Relaxed structures: I4/mcm Fe2B(101) on Fm-3m GeTe(110)

3 cells of Fe2B(101) on 2 of GeTe(110), with [1-1-1] along [1-10]; the film is strained by +3.9% and −4.5% in the plane and +0.3% along its normal. The learned potential PET-MAD placed the film on the substrate, for up to three pairs of terminations. DFT then relaxed up to 6 Å on each side of the interface, with the rest of the substrate held and the rest of the film rigid, and the same atoms of each slab alone.

The interface (21 B, 42 Fe, 22 Ge and 22 Te atoms), relaxed in r2SCAN+rVV10:
107
Lattice="4.2036 0 0 0 11.8895 0 0 0 48" pbc="T T F"
Te 0.003 2.885 7.249
Te 0.003 8.83 7.249
Ge 0.003 0.172 7.542
Ge 0.003 6.117 7.542
Ge 2.106 3.04 9.136
Ge 2.106 8.985 9.136
Te 2.105 5.878 9.379
Te 2.105 11.822 9.379
Te 0 2.919 11.579
Te 0 8.864 11.579
Ge 0.002 0.193 11.662
Ge 0.002 6.138 11.662
Te 2.102 0 13.615
Ge 2.102 2.972 13.615
Te 2.102 5.945 13.615
Ge 2.102 8.917 13.615
Ge 0 0 15.717
Te 0 2.972 15.717
Ge 0 5.945 15.717
Te 0 8.917 15.717
Te 2.102 0 17.819
Ge 2.102 2.972 17.819
Te 2.102 5.945 17.819
Ge 2.102 8.917 17.819
Ge 0 0 19.921
Te 0 2.972 19.921
Ge 0 5.945 19.921
Te 0 8.917 19.921
Te 2.102 0 22.022
Ge 2.102 2.972 22.022
Te 2.102 5.945 22.022
Ge 2.102 8.917 22.022
Te 4.144 3.025 24.111
Ge 0.026 5.889 24.331
Te 4.173 8.964 24.257
Ge 4.178 11.829 24.346
Ge 2.121 2.791 26.056
Ge 2.076 8.736 26.198
Te 2.058 0.064 26.295
Te 2.116 5.998 26.285
Te 4.021 3.099 28.154
Te 4.026 9.083 28.894
Ge 2.465 0.948 29.363
Ge 1.185 5.224 29.385
Fe 2.384 3.266 30.362
Fe 0.899 7.277 30.455
Fe 3.775 11.129 30.451
Fe 0.381 1.632 30.785
B 2.986 7.678 30.807
Fe 1.784 9.535 30.83
B 0.187 3.729 30.87
Fe 3.171 5.601 30.892
B 1.577 11.605 30.866
Fe 2.512 1.177 32.065
Fe 1.105 5.145 32.075
Fe 3.901 9.096 32.078
B 1.221 3.003 32.206
B 2.615 10.925 32.247
B 4.008 6.978 32.26
Fe 3.307 3.472 32.62
Fe 1.918 7.435 32.625
Fe 0.507 11.415 32.638
Fe 0.414 1.643 33.666
Fe 3.218 5.59 33.678
Fe 1.806 9.552 33.667
B 2.527 2.083 34.04
B 1.118 6.054 34.035
B 3.91 10.019 34.028
Fe 1.26 3.942 34.195
Fe 4.056 7.911 34.214
Fe 2.652 11.874 34.206
Fe 3.416 3.481 35.323
Fe 2.013 7.438 35.328
Fe 0.612 11.403 35.322
B 3.606 1.333 35.582
B 2.205 5.296 35.582
B 0.804 9.26 35.582
Fe 1.462 1.856 35.853
Fe 0.061 5.82 35.853
Fe 2.863 9.783 35.853
Fe 2.693 0 36.941
Fe 1.292 3.963 36.941
Fe 4.094 7.926 36.941
B 0.549 0.523 37.212
B 3.351 4.486 37.212
B 1.95 8.449 37.212
Fe 3.544 2.37 37.482
Fe 2.143 6.333 37.482
Fe 0.742 10.296 37.482
Fe 1.501 1.829 38.571
Fe 0.1 5.792 38.571
Fe 2.903 9.755 38.571
B 0.293 3.676 38.842
B 3.096 7.639 38.842
B 1.694 11.602 38.842
Fe 3.754 0.236 39.112
Fe 2.353 4.199 39.112
Fe 0.952 8.162 39.112
Fe 3.583 2.342 40.201
Fe 2.182 6.306 40.201
Fe 0.781 10.269 40.201
B 1.439 2.866 40.472
B 0.038 6.829 40.472
B 2.84 10.792 40.472
Fe 1.632 0.75 40.742
Fe 0.231 4.713 40.742
Fe 3.034 8.676 40.742

The strained slab of I4/mcm Fe2B(101) alone (21 B and 42 Fe atoms), relaxed in r2SCAN+rVV10:
63
Lattice="4.2036 0 0 0 11.8895 0 0 0 24" pbc="T T F"
Fe 2.342 3.239 6.884
Fe 0.941 7.202 6.884
Fe 3.743 11.165 6.884
B 0.203 3.723 7.238
B 3.006 7.686 7.238
B 1.604 11.649 7.238
Fe 0.334 1.644 7.338
Fe 3.136 5.607 7.338
Fe 1.735 9.57 7.338
Fe 2.477 1.183 8.448
Fe 1.075 5.146 8.448
Fe 3.878 9.11 8.448
B 1.199 3.01 8.684
B 4.002 6.973 8.684
B 2.6 10.936 8.684
Fe 3.294 3.488 9.046
Fe 1.893 7.451 9.046
Fe 0.491 11.414 9.046
Fe 0.378 1.635 10.098
Fe 3.18 5.598 10.098
Fe 1.779 9.561 10.098
B 2.477 2.102 10.434
B 1.075 6.065 10.434
B 3.878 10.028 10.434
Fe 1.227 3.958 10.623
Fe 4.029 7.922 10.623
Fe 2.628 11.885 10.623
Fe 3.385 3.48 11.745
Fe 1.984 7.443 11.745
Fe 0.582 11.406 11.745
B 3.578 1.34 12
B 2.176 5.303 12
B 0.775 9.266 12
Fe 1.433 1.863 12.271
Fe 0.032 5.826 12.271
Fe 2.835 9.789 12.271
Fe 2.664 0.006 13.359
Fe 1.263 3.969 13.359
Fe 4.065 7.933 13.359
B 0.52 0.529 13.63
B 3.322 4.493 13.63
B 1.921 8.456 13.63
Fe 3.515 2.377 13.9
Fe 2.114 6.34 13.9
Fe 0.713 10.303 13.9
Fe 1.473 1.835 14.989
Fe 0.071 5.798 14.989
Fe 2.874 9.762 14.989
B 0.265 3.682 15.26
B 3.067 7.645 15.26
B 1.666 11.609 15.26
Fe 3.725 0.242 15.53
Fe 2.324 4.206 15.53
Fe 0.923 8.169 15.53
Fe 3.555 2.349 16.619
Fe 2.153 6.312 16.619
Fe 0.752 10.275 16.619
B 1.411 2.872 16.89
B 0.009 6.835 16.89
B 2.812 10.799 16.89
Fe 1.604 0.756 17.16
Fe 0.202 4.719 17.16
Fe 3.005 8.682 17.16
